Relaxed structures: Ni(001) on ZnO(11−20) (wurtzite structure)

The metal film is strained to fit the substrate, and the learned potential PET-MAD placed it. DFT then relaxed the substrate's upper half and the film's two nearest planes, with the rest of the film rigid.

The substrate's slab alone (36 O and 36 Zn atoms), relaxed in r2SCAN+rVV10:
72
Lattice="0 5.1955 0 -16.7585 0 0 0 0 26.1007" pbc="T T F"
O -12.997 0.658 5.5
O -7.411 0.658 5.5
O -1.825 0.658 5.5
O -14.935 3.254 5.5
O -9.349 3.254 5.5
O -3.763 3.254 5.5
Zn -13.246 2.485 5.732
Zn -7.66 2.485 5.732
Zn -2.074 2.485 5.732
Zn -14.683 5.082 5.737
Zn -9.097 5.082 5.737
Zn -3.511 5.082 5.737
Zn -12.079 0.022 7.08
Zn -6.493 0.022 7.08
Zn -0.907 0.022 7.08
O -15.811 0.648 7.119
O -10.225 0.648 7.119
O -4.639 0.648 7.119
Zn -15.853 2.621 7.082
Zn -10.267 2.621 7.082
Zn -4.68 2.621 7.082
O -12.121 3.245 7.118
O -6.534 3.245 7.118
O -0.948 3.245 7.118
O -13.034 0.624 8.748
O -7.448 0.624 8.748
O -1.862 0.624 8.748
Zn -13.034 2.596 8.748
Zn -7.448 2.596 8.748
Zn -1.862 2.596 8.748
O -14.896 3.222 8.748
O -9.31 3.222 8.748
O -3.724 3.222 8.748
Zn -14.896 5.194 8.748
Zn -9.31 5.194 8.748
Zn -3.724 5.194 8.748
Zn -15.839 2.589 10.336
Zn -10.253 2.589 10.335
Zn -4.667 2.589 10.335
Zn -12.091 5.186 10.335
Zn -6.505 5.186 10.335
Zn -0.919 5.186 10.335
O -15.811 0.615 10.368
O -10.225 0.615 10.368
O -4.639 0.615 10.368
O -12.118 3.213 10.367
O -6.532 3.213 10.367
O -0.946 3.213 10.367
O -13.009 0.624 11.971
O -7.423 0.624 11.971
O -1.837 0.624 11.971
Zn -13.069 2.593 12.016
Zn -7.483 2.593 12.016
Zn -1.897 2.593 12.016
O -14.919 3.222 11.971
O -9.333 3.222 11.971
O -3.746 3.222 11.971
Zn -14.86 5.19 12.016
Zn -9.274 5.19 12.016
Zn -3.688 5.19 12.016
Zn -16.038 2.454 13.357
Zn -10.452 2.454 13.357
Zn -4.866 2.454 13.357
Zn -11.889 5.052 13.357
Zn -6.303 5.052 13.357
Zn -0.717 5.052 13.357
O -15.785 0.628 13.593
O -10.199 0.628 13.593
O -4.613 0.628 13.593
O -12.142 3.226 13.592
O -6.556 3.226 13.592
O -0.97 3.226 13.592

The strained film alone (56 Ni atoms), relaxed in r2SCAN+rVV10:
56
Lattice="0 5.1955 0 -16.7585 0 0 0 0 26.1007" pbc="T T F"
Ni -15.249 1.447 15.884
Ni -12.855 1.447 15.884
Ni -10.461 1.447 15.884
Ni -8.067 1.447 15.884
Ni -5.673 1.447 15.884
Ni -3.279 1.447 15.884
Ni -0.885 1.447 15.884
Ni -15.249 4.045 15.884
Ni -12.855 4.045 15.884
Ni -10.461 4.045 15.884
Ni -8.067 4.045 15.884
Ni -5.673 4.045 15.884
Ni -3.279 4.045 15.884
Ni -0.885 4.045 15.884
Ni -16.446 0.148 17.51
Ni -14.052 0.148 17.51
Ni -11.658 0.148 17.51
Ni -9.264 0.148 17.51
Ni -6.87 0.148 17.51
Ni -4.476 0.148 17.51
Ni -2.082 0.148 17.51
Ni -16.446 2.746 17.51
Ni -14.052 2.746 17.51
Ni -11.658 2.746 17.51
Ni -9.264 2.746 17.51
Ni -6.87 2.746 17.51
Ni -4.476 2.746 17.51
Ni -2.082 2.746 17.51
Ni -15.25 1.446 19.235
Ni -12.856 1.446 19.235
Ni -10.462 1.446 19.235
Ni -8.068 1.446 19.235
Ni -5.674 1.446 19.235
Ni -3.28 1.446 19.235
Ni -0.886 1.446 19.235
Ni -15.25 4.044 19.235
Ni -12.856 4.044 19.235
Ni -10.462 4.044 19.235
Ni -8.068 4.044 19.235
Ni -5.674 4.044 19.235
Ni -3.28 4.044 19.235
Ni -0.886 4.044 19.235
Ni -16.447 0.147 20.968
Ni -14.053 0.147 20.968
Ni -11.659 0.147 20.968
Ni -9.265 0.147 20.968
Ni -6.871 0.147 20.968
Ni -4.477 0.147 20.968
Ni -2.083 0.147 20.968
Ni -16.447 2.745 20.968
Ni -14.053 2.745 20.968
Ni -11.659 2.745 20.968
Ni -9.265 2.745 20.968
Ni -6.871 2.745 20.968
Ni -4.477 2.745 20.968
Ni -2.083 2.745 20.968
